Relaxed point defects in HgCd4S5 (I-4)

Each is one defect in a periodic cell, named by the atoms that it adds and removes. Nearby atoms may have rearranged, and its site needn't be the most stable one. Unless it was free, the lattice is the bulk crystal's, which may come from another functional.

One S vacancy (Cd24Hg6S29), relaxed in HSE06:
59
Lattice="4.6571 4.6571 8.8381 -4.6571 -4.6571 8.8381 9.3142 -9.3142 0" pbc="T T T"
S 6.531 -5.613 1.437
S 2.786 -3.706 1.471
Cd 8.409 -6.598 2.832
Hg 4.662 -4.655 2.943
Cd 0.887 -2.757 2.914
S 7.492 -8.394 4.385
S 3.719 -6.532 4.429
S 9.354 -4.778 4.368
S -0.009 -4.618 4.421
S 5.602 -2.784 4.439
S 1.84 -0.95 4.49
Cd 5.609 -7.475 5.867
Cd 1.85 -5.576 5.884
Cd -1.893 -3.77 5.918
Cd 7.484 -3.788 5.851
Hg 9.27 -9.28 6.015
Cd 11.198 -5.536 5.997
Cd 3.753 -1.86 5.959
S 4.634 -9.33 7.348
S 8.357 -1.906 7.348
S 0.899 -7.421 7.371
S 10.265 -7.427 7.437
S 6.532 -5.622 7.354
S 2.771 -3.719 7.382
S -0.993 -1.887 7.434
S 4.67 0.05 7.379
Cd 2.766 -8.371 8.818
Cd -1.006 -6.48 8.811
Hg 4.671 -4.656 8.846
Cd 10.235 -2.845 8.808
Cd 6.527 -0.925 8.839
Cd 6.375 -10.393 8.85
Cd 8.336 -6.583 8.889
Cd 0.95 -2.724 8.873
Cd 2.906 1.105 8.906
Hg 4.921 -13.063 9.401
S 7.362 -8.513 10.289
S 3.709 -6.534 10.324
S 9.294 -4.697 10.317
S 0.019 -4.638 10.315
S 5.589 -2.778 10.327
S 1.922 -0.851 10.288
S 3.838 3.029 10.278
Hg 9.347 -9.268 11.748
Cd 11.214 -5.63 11.749
Cd 5.566 -7.487 11.798
Cd 1.893 -5.569 11.822
Cd 7.451 -3.74 11.788
Cd 3.726 -1.846 11.812
Cd -1.555 -3.88 12.082
S 6.49 -5.609 13.239
S 10.237 -7.427 13.266
S 2.73 -3.659 13.297
S -0.939 -1.81 13.294
Cd 8.318 -6.565 14.745
Hg 4.621 -4.654 14.737
Cd 0.944 -2.634 14.874
S 7.52 -8.38 16.295
S 1.753 -0.758 16.373
